Relaxed structures: amorphous Ge50Sb11Se39

A learned potential made each cell by melting and quenching, and DFT then relaxed it at 0 K.

A cell of the glass, with its volume free (Ge49Sb10Se38), relaxed in r2SCAN+rVV10:
97
Lattice="13.7082 0 0 0 13.7082 0 0 0 13.7082" pbc="T T T"
Se 12.503 0.04 0.359
Ge 10.699 3.309 0.578
Se 0.786 10.535 0.571
Se 6.634 7.723 0.741
Se 9.352 10.606 0.93
Ge 8.93 6.947 0.967
Ge 10.279 0.932 1.209
Ge 5.598 2.029 1.154
Ge 12.528 4.802 1.2
Ge 0.14 8.269 1.299
Se 0.757 3.391 1.365
Sb 8.415 4.381 1.483
Sb 6.756 10.481 1.579
Se 3.305 1.33 1.919
Se 6.751 13.421 2.035
Sb 2.417 7.29 2.366
Ge 9.912 8.759 2.358
Se 4.91 4.638 2.82
Ge 12.267 8.888 3.048
Sb 3.323 10.002 2.973
Ge 9.09 13.326 3.214
Sb 12.581 11.544 3.271
Ge 12.019 5.274 3.526
Ge 3.482 2.932 3.684
Se 12.536 1.217 3.838
Se 9.785 4.529 3.841
Ge 4.923 13.303 3.803
Se 8.482 9.078 4.223
Ge 1.281 11.105 4.387
Se 8.723 1.535 4.67
Ge 13.068 3.38 4.67
Ge 1.436 6.548 4.762
Ge 12.709 7.245 4.809
Ge 6.272 4.086 4.895
Ge 1.694 4.037 5
Se 4.485 9.2 5.192
Se 1.996 13.23 5.214
Se 4.892 1.762 5.268
Sb 8.447 6.322 5.478
Se 11.6 11.645 5.648
Se 6.488 12.14 5.601
Ge 11.693 0.526 6.13
Ge 9.274 10.641 6.125
Se 4.574 5.316 6.311
Ge 2.687 7.957 6.421
Se 0.896 9.758 6.406
Ge 7.489 0.608 6.562
Ge 11.04 6.834 6.602
Ge 4.207 11.514 6.598
Ge 0.296 13.464 6.992
Se 12.585 3.38 7.167
Ge 1.425 3.524 7.417
Se 8.194 4.348 7.393
Se 7.119 8.042 7.424
Se 10.73 8.998 7.741
Se 9.477 13.157 7.809
Se 1.459 5.701 8.303
Ge 0.252 11.317 8.346
Ge 1.525 1.261 8.502
Sb 5.797 5.968 8.487
Ge 12.244 5.581 8.565
Se 3.685 0.224 8.743
Ge 3.697 7.799 8.759
Ge 9.686 5.427 8.936
Sb 7.772 11.474 8.901
Ge 8.969 7.812 8.98
Se 4.516 10.205 9.037
Ge 8.16 1.413 9.289
Ge 2.601 11.82 9.314
Se 4.115 3.77 10.184
Se 6.639 13.405 10.15
Ge 13.055 3.936 10.594
Se 0.414 8.951 10.623
Ge 2.1 7.181 10.658
Ge 0.642 1.806 10.776
Se 9.487 11.015 10.775
Ge 6.243 2.737 10.981
Se 12.669 11.742 11.045
Ge 10.101 1.195 11.105
Ge 8.569 8.892 11.204
Ge 9.286 4.989 11.315
Ge 12.432 0.331 11.568
Se 2.704 12.154 11.695
Ge 2.874 2.523 11.893
Ge 10.964 3.353 11.884
Ge 0.792 5.468 11.897
Ge 6.091 8.721 12.142
Ge 1.854 10.028 12.17
Se 7.118 4.706 12.377
Sb 10.329 7.237 12.421
Se 4.89 1.212 12.527
Se 3.256 8.186 12.699
Se 5.922 11.036 12.937
Se 8.866 0.425 13.035
Ge 12.929 6.694 13.334
Ge 12.048 11.309 13.395
Sb 2.592 4.528 13.616

A cell of the glass, with its volume free (Ge50Sb12Se39), relaxed in r2SCAN+rVV10:
101
Lattice="13.9536 0 0 0 13.9536 0 0 0 13.9536" pbc="T T T"
Se 2.633 1.909 0.072
Ge 8.317 1.091 0.527
Sb 10.873 6.851 0.546
Ge 6.928 7.102 0.517
Ge 8.638 5.296 0.819
Se 4.735 6.229 0.958
Se 4.796 13.013 0.972
Se 0.485 8.199 1.222
Se 11.276 3.184 1.302
Ge 5.292 1.563 1.436
Ge 7.568 9.288 1.542
Se 0.724 12.305 1.648
Sb 12.257 0.804 1.73
Ge 10.971 10.848 1.736
Sb 0.923 5.705 1.838
Ge 1.573 2.504 2.249
Ge 9.87 8.714 2.179
Ge 12.095 5.741 2.731
Se 3.878 9.501 2.699
Ge 8.443 1.85 2.868
Ge 13.127 11.014 2.951
Ge 8.108 4.318 3.071
Se 9.417 12.168 3.06
Ge 1.377 0.109 3.184
Se 3.848 2.689 3.251
Se 6.543 0.409 3.386
Ge 0.41 8.963 3.476
Ge 6.089 9.387 3.506
Ge 10.35 0.403 3.62
Ge 5.809 5.017 4.013
Se 2.316 6.037 3.996
Ge 10.085 5.173 4.221
Se 3.318 13.067 4.29
Se 12.626 7.575 4.542
Ge 10.575 8.965 4.518
Ge 2.658 8.461 4.603
Ge 6.602 7.317 4.687
Ge 4.741 1.158 5.027
Se 13.773 0.304 5.095
Se 13.605 4.1 5.102
Se 6.848 11.08 5.083
Ge 12.882 11.965 5.213
Ge 9.049 7.206 5.266
Sb 11.196 3.369 5.793
Ge 10.218 13.822 6.142
Se 7.978 0.674 6.424
Se 6.568 4.192 6.372
Se 0.828 10.973 6.402
Sb 10.533 11.134 6.392
Ge 2.078 13.312 6.506
Se 2.73 2.592 6.787
Sb 4.96 7.759 6.811
Ge 0.869 4.047 7.166
Sb 6.251 10.289 7.452
Se 4.347 12.189 7.537
Se 9.096 7.012 7.645
Se 1.795 6.12 7.888
Ge 6.826 6.118 7.896
Se 11.501 0.772 7.991
Ge 4.47 3.929 8.026
Sb 11.243 4.944 8.179
Se 5.663 1.631 8.618
Ge 8.149 1.435 8.65
Sb 13.087 7.892 8.719
Ge 0.073 11.391 8.722
Se 13.372 3.296 8.887
Ge 11.528 11.176 8.994
Ge 9.281 3.535 9.358
Se 1.3 9.457 9.539
Se 1.179 13.288 9.583
Ge 3.318 12.083 9.734
Ge 7.37 4.933 10.002
Ge 10.884 13.434 9.962
Se 8.457 13.532 10.148
Sb 0.412 5.805 10.297
Se 11.469 9.171 10.342
Se 2.775 2.691 10.433
Ge 4.252 9.841 10.836
Ge 4.967 1.896 10.908
Se 8.681 6.663 11.046
Se 4.77 6.955 11.113
Se 4.758 13.411 11.273
Ge 10.218 3.123 11.558
Se 6.908 10.104 11.61
Ge 11.412 1.022 11.855
Se 11.797 4.881 11.938
Ge 6.411 3.676 11.956
Ge 6.822 7.732 12.084
Ge 0.748 9.681 12.104
Se 1.363 7.303 12.216
Se 13.625 1.521 12.468
Sb 2.171 4.042 12.591
Ge 4.616 5.166 12.787
Se 3.164 10.302 12.953
Sb 10.479 11.398 13.141
Ge 2.975 12.941 13.157
Ge 8.463 3.26 13.282
Ge 6.747 13.392 13.385
Ge 13.182 3.69 13.632
Ge 7.822 11.125 13.769
Ge 10.465 13.948 13.845

A cell of the glass, with its volume free (Ge49Sb10Se38), relaxed in r2SCAN+rVV10:
97
Lattice="13.6327 0 0 0 13.6327 0 0 0 13.6327" pbc="T T T"
Ge 2.059 1.755 0.236
Sb 12.978 5.204 0.198
Sb 5.228 12.578 0.167
Se 9.181 6.287 0.317
Ge 2.366 9.57 0.331
Se 2.153 7.17 0.354
Ge 7.419 4.693 0.889
Se 5.489 6.071 0.974
Ge 9.101 13.267 1.329
Ge 11.092 1.112 1.449
Sb 6.8 0.983 1.518
Ge 10.332 9.671 1.545
Se 0.321 3.17 1.639
Ge 12.611 10.732 1.643
Se 6.725 10.558 2.032
Se 3.105 0.616 2.252
Ge 12.803 13.159 2.303
Ge 9.993 7.341 2.491
Ge 12.173 6.165 2.552
Sb 2.869 10.735 2.648
Ge 2.408 6.674 2.687
Ge 8.936 11.271 2.798
Sb 3.036 4.063 2.853
Ge 10.312 2.832 3.038
Sb 7.696 3.67 3.369
Sb 6.618 8.336 3.401
Ge 0.301 7.511 3.504
Ge 0.377 9.946 3.469
Ge 3.884 8.445 3.611
Ge 1.146 0.473 3.658
Ge 11.635 4.51 4.289
Ge 9.328 5.6 4.381
Sb 0.758 3.124 4.506
Se 4.735 5.082 4.689
Se 11.611 12.839 4.674
Ge 10.134 1.063 4.763
Se 7.942 0.133 5.193
Ge 5.018 11.146 5.397
Ge 9.203 11.405 5.379
Se 1.831 12.554 5.485
Se 4.729 1.392 5.655
Se 0.8 6.7 5.722
Se 7.064 9.632 5.665
Ge 13.387 10.882 5.764
Se 3.76 8.877 6.042
Se 11.209 8.927 6.132
Ge 4.132 3.57 6.376
Ge 1.3 8.957 6.457
Ge 7.885 2.354 6.713
Se 8.975 5.634 6.773
Se 10.404 2.084 6.95
Ge 11.277 4.546 6.908
Se 1.842 3.433 6.991
Ge 12.304 7.116 7.518
Se 5.652 12.144 7.644
Ge 4.146 0.443 7.801
Ge 9.195 8.611 7.844
Ge 1.636 13.617 7.856
Se 5.372 4.289 8.257
Ge 13.245 1.597 8.588
Se 0.601 8.342 8.725
Sb 12.792 10.768 8.846
Se 7.691 1.382 9.128
Se 9.146 10.973 9.056
Se 5.032 8.213 9.226
Se 1.672 11.555 9.216
Ge 5.373 2.141 9.299
Se 11.641 13.361 9.374
Se 10.61 7.471 9.664
Ge 4.665 10.724 9.672
Ge 2.094 4.116 9.785
Ge 7.451 7.484 9.881
Ge 7.139 10.722 10.316
Se 1.434 1.761 10.355
Se 13.553 5.181 10.469
Ge 12.418 3.106 10.574
Ge 11.494 9.326 10.925
Se 10.135 4.22 10.952
Se 6.931 5.415 11.076
Ge 3.377 7.783 11.069
Ge 8.93 2.114 11.229
Ge 10.685 0.299 11.51
Ge 5.069 2.385 11.732
Se 7.119 12.707 11.792
Se 3.887 0.291 12.001
Se 7.591 9.021 12.065
Se 3.444 4.087 12.243
Ge 4.921 6.093 12.212
Se 12.972 8.051 12.369
Se 4.22 9.708 12.453
Ge 9.811 9.878 12.691
Ge 9.312 12.293 12.709
Sb 0.096 10.513 12.848
Ge 12.212 1.646 12.892
Ge 7.216 2.612 13.054
Se 0.319 13.63 13.388
Ge 10.495 4.066 13.493

A cell of the glass, with its volume free (Ge51Sb12Se40), relaxed in r2SCAN+rVV10:
103
Lattice="13.9894 0 0 0 13.9894 0 0 0 13.9894" pbc="T T T"
Ge 1.796 1.351 -0.001
Ge 8.595 3.897 0.049
Sb 0.437 4.09 0.013
Ge 9.613 0.57 0.811
Ge 11.25 6.831 0.769
Ge 13.7 6.464 1.01
Sb 3.363 8.341 1.187
Se 7.276 0.515 1.29
Se 7.2 9.495 1.473
Ge 7.684 7.127 1.58
Sb 10.617 2.868 1.661
Ge 13.779 11.161 1.93
Se 10.366 12.502 1.876
Ge 12.644 13.301 2.072
Se 3.626 4.39 2.172
Se 2.059 0.919 2.356
Ge 7.133 2.708 2.415
Se 9.849 6.756 2.687
Sb 2.254 11.776 2.753
Sb 1.229 3.326 3.119
Se 6.218 6.242 3.309
Se 0.323 6.348 3.278
Ge 2.904 6.59 3.274
Se 12.639 9.745 3.546
Se 5.598 12.027 3.583
Ge 6.911 10.029 3.765
Se 5.23 1.639 3.975
Se 2.596 9.593 4.092
Ge 9.077 12.907 4.166
Ge 13.144 0.254 4.335
Se 9.001 2.257 4.357
Se 12.86 2.536 4.563
Se 8.995 10.514 4.792
Ge 6.176 7.964 5.025
Ge 8.524 4.882 5.06
Ge 1.209 12.876 5.06
Ge 0.467 8.854 5.198
Ge 4.397 3.65 5.345
Ge 7.03 1.675 5.535
Se 11.289 13.192 5.564
Ge 11.854 10.761 5.82
Ge 5.104 12.516 5.894
Se 11.632 7.329 6.121
Se 8.169 7.616 6.301
Ge 0.365 4.813 6.383
Se 6.734 3.809 6.635
Se 0.282 11.185 6.554
Se 4.62 7.067 6.657
Ge 2.995 13.698 6.693
Ge 3.198 9.19 6.81
Se 7.107 13.665 6.786
Ge 10.454 5.368 6.897
Se 5.397 10.449 7.02
Ge 3.681 2.03 7.213
Ge 1.533 3.078 7.848
Se 12.385 4.215 7.945
Se 1.212 6.676 7.919
Se 0.029 1.132 8.072
Sb 7.016 6.639 8.392
Ge 11.455 8.16 8.443
Se 9.887 0.471 8.775
Se 8.555 10.488 8.82
Ge 2.882 12.709 9.017
Se 9.706 6.329 9.11
Ge 13.171 6.317 9.133
Ge 2.853 10.223 9.16
Sb 5.402 1.91 9.372
Sb 9.467 2.875 9.624
Se 4.277 5.379 9.837
Ge 7.022 8.948 9.818
Sb 5.426 13.042 9.775
Ge 2.132 4.184 10.026
Se 11.859 11.62 10.064
Se 0.699 9.415 10.218
Ge 13.49 1.178 10.397
Ge 4.733 9.534 10.618
Ge 11.345 13.919 10.578
Ge 1.826 0.175 10.804
Ge 3.286 2.22 10.946
Ge 9.776 10.598 10.891
Sb 12.014 3.355 11.074
Ge 0.312 5.347 11.237
Ge 3.935 7.291 11.269
Ge 1.515 7.502 11.595
Ge 10.413 8.247 11.555
Ge 13.941 11.435 11.598
Sb 7.891 2.2 11.93
Se 7.945 8.375 12.025
Ge 9.601 0.181 12.371
Se 8.575 12.016 12.442
Sb 5.115 12.967 12.671
Se 5.042 10.419 12.837
Se 2.428 13.042 12.943
Se 10.353 5.507 12.962
Se 4.164 2.432 13.223
Ge 7.173 6.019 13.271
Ge 4.666 6.646 13.501
Ge 12.235 2.492 13.614
Ge 13.399 10.056 13.709
Se 13.112 0.173 13.84
Ge 3.237 4.652 13.833
Ge 1.034 8.195 13.88
Se 11.056 9.168 13.927

A cell of the glass, with its volume free (Ge49Sb10Se38), relaxed in r2SCAN+rVV10:
97
Lattice="13.6598 0 0 0 13.6598 0 0 0 13.6598" pbc="T T T"
Ge 5.094 1.993 0.035
Se 8.585 5.941 0.122
Se 7.413 1.616 0.285
Ge 1.726 2.626 0.389
Ge 0.857 7.817 0.44
Ge 2.881 9.217 0.489
Se 6.762 9.201 0.455
Ge 10.833 13.243 0.505
Ge 1.38 12.587 0.684
Sb 13.211 3.958 0.877
Ge 5.068 5.789 0.862
Ge 10.868 6.459 0.908
Ge 12.678 9.354 1.057
Se 8.945 11.725 1.23
Ge 12.763 11.796 1.25
Se 5.137 12.358 1.435
Se 10.32 1.464 1.964
Ge 7.272 5.647 2.037
Ge 0.994 5.883 2.002
Sb 3.653 2.249 2.368
Ge 5.538 10.211 2.356
Ge 3.352 5.158 2.57
Ge 2.057 0.035 2.789
Se 3.635 8.846 2.78
Ge 12.299 2.481 2.891
Se 8.086 3.778 3.319
Se 9.875 9.033 3.339
Sb 7.777 12.962 3.286
Ge 12.202 8.638 3.354
Ge 12.302 12.152 3.645
Se 6.801 7.259 3.766
Se 6.891 10.661 4.22
Se 3.038 12.103 4.234
Sb 13.507 6.555 4.342
Sb 0.01 0.693 4.36
Ge 11.91 4.398 4.448
Se 5.48 1.54 4.629
Ge 10.035 12.379 4.699
Ge 9.541 5.015 4.768
Ge 8.963 7.427 4.806
Se 13.256 10.265 4.825
Ge 1.643 3.258 5.036
Sb 3.103 5.587 5.181
Se 10.204 0.972 5.615
Ge 3.922 0.117 5.689
Sb 5.617 4.776 6.255
Se 13.248 3.971 6.461
Ge 2.485 1.734 6.846
Sb 10.757 10.763 6.766
Se 8.771 4.503 6.958
Se 5.622 7.314 6.963
Se 5.287 12.322 7.096
Ge 0.305 0.615 7.174
Sb 8.965 8.458 7.288
Se 2.685 9.358 7.756
Se 0.514 12.01 7.926
Ge 9.631 0.832 7.988
Se 7.191 1.814 7.993
Ge 12.171 2.213 8.145
Ge 10.823 4.47 8.213
Se 8.866 12.116 8.205
Se 13.196 8.068 8.319
Ge 11.051 7.004 8.363
Ge 4.443 4.226 8.619
Ge 3.913 7.532 8.615
Se 2.485 5.647 8.754
Ge 3.793 1.89 8.865
Ge 3.861 11.122 8.853
Ge 5.704 0.147 9.146
Ge 10.85 11.261 9.727
Ge 1.974 12.529 9.825
Se 13.422 3.36 9.923
Se 5.743 10.32 10.199
Ge 7.609 2.705 10.283
Se 9.584 4.176 10.326
Se 11.924 13.356 10.377
Ge 5.958 4.578 10.518
Se 7.144 6.654 10.495
Se 10.468 7.458 10.692
Ge 5.178 8.033 10.715
Sb 12.635 9.117 10.682
Ge 2.21 1.433 10.798
Se 1.495 10.631 11.255
Ge 11.623 3.258 11.64
Ge 7.504 0.559 11.66
Se 9.501 11.145 11.725
Ge 9.998 13.547 11.847
Se 0.321 6.922 11.905
Se 4.291 0.492 12.023
Se 2.452 4.01 12.143
Ge 11.732 5.787 12.245
Ge 4.789 4.175 12.686
Se 0.487 0.783 13.048
Ge 3.22 11.454 13.036
Ge 4.782 7.957 13.236
Ge 6.842 11.748 13.246
Se 10.719 8.749 13.616

A cell of the glass, with its volume free (Ge51Sb12Se40), relaxed in r2SCAN+rVV10:
103
Lattice="14.0075 0 0 0 14.0075 0 0 0 14.0075" pbc="T T T"
Se 1.503 1.079 0.042
Ge 4.9 10.295 0.081
Ge 4.928 3.05 0.195
Se 3.203 12.198 0.277
Se 10.693 12.984 0.309
Ge 7.181 4.11 0.372
Se 3.045 4.582 0.768
Sb 12.827 6.058 0.81
Ge 8.977 2.304 1.075
Sb 10.045 6.989 1.228
Se 11.412 9.193 1.51
Se 13.812 11.603 1.532
Se 12.064 1.886 1.681
Se 6.572 6.077 1.68
Se 7.94 9.515 1.895
Ge 4.632 1.319 2.016
Ge 4.239 8.667 2.103
Sb 6.08 12.964 2.067
Ge 2.178 1.395 2.4
Ge 2.041 12.041 2.44
Ge 13.027 4.005 2.515
Ge 8.336 0.258 2.578
Ge 10.3 12.751 2.692
Ge 13.959 9.593 3.135
Ge 9.846 10.323 3.061
Sb 1.632 3.858 3.184
Se 9.464 3.471 3.274
Ge 12.776 13.303 3.386
Ge 6.188 9.485 3.539
Se 2.655 10.006 3.547
Ge 5.783 5.149 3.728
Ge 5.688 2.717 3.776
Ge 1.476 13.789 4.138
Sb 9.965 6.659 4.192
Ge 7.949 1.931 4.309
Se 6.12 11.76 4.414
Ge 3.618 6.231 4.472
Ge 11.961 4.88 4.627
Se 13.728 6.656 4.767
Se 13.461 11.238 5.081
Ge 7.636 5.873 5.198
Ge 9.937 9.128 5.278
Se 11.406 0.787 5.641
Ge 6.633 8.106 5.596
Se 0.628 2.769 5.704
Ge 4.381 2.217 5.794
Sb 3.602 13.695 5.913
Se 4.368 7.793 6.23
Ge 12.276 2.985 6.323
Se 3.755 4.484 6.441
Ge 12.004 9.839 6.371
Ge 8.231 1.741 6.795
Ge 1.31 4.857 6.935
Ge 13.214 7.75 6.869
Sb 8.02 9.683 7.218
Se 8.332 13.39 7.229
Se 7.742 5.163 7.508
Ge 12.341 13.621 7.643
Sb 1.238 0.141 7.69
Se 5.932 2.155 7.758
Se 11.547 6.372 7.85
Se 2.421 9.912 7.819
Ge 9.198 3.374 8.398
Sb 11.002 11.287 8.361
Sb 6.067 13.552 8.491
Ge 1.029 8.087 8.564
Ge 11.664 3.322 8.804
Ge 1.382 11.757 8.875
Se 8.257 7.847 9.223
Se 1.225 4.045 9.315
Se 4.545 6.262 9.504
Ge 11.365 0.914 9.562
Ge 10.97 8.1 9.58
Ge 2.206 6.19 9.799
Ge 13.226 11.097 9.799
Se 13.73 8.848 10.476
Se 6.544 11 10.483
Ge 7.396 0.629 10.641
Sb 1.814 0.826 10.568
Ge 8.091 3.044 10.677
Se 9.469 13.413 10.826
Se 2.688 12.309 10.862
Ge 11.468 4.478 11.125
Ge 13.165 0.495 11.24
Ge 7.95 9.216 11.189
Se 10.973 6.713 11.711
Se 4.413 3.13 11.788
Ge 5.026 5.603 11.753
Se 12.94 12.203 11.915
Sb 7.638 5.421 12.013
Se 10.074 9.955 12.045
Se 1.635 6.388 12.122
Se 10.051 2.864 12.202
Se 3.722 9.344 12.166
Se 6.057 0.12 12.599
Ge 1.994 3.738 12.55
Ge 1.663 10.76 12.757
Ge 6.611 11.792 12.823
Ge 9.125 12.01 12.823
Se 13.183 4.157 12.947
Se 6.935 8.129 13.004
Ge 3.696 7.028 13.434
Ge 13.215 1.691 13.573
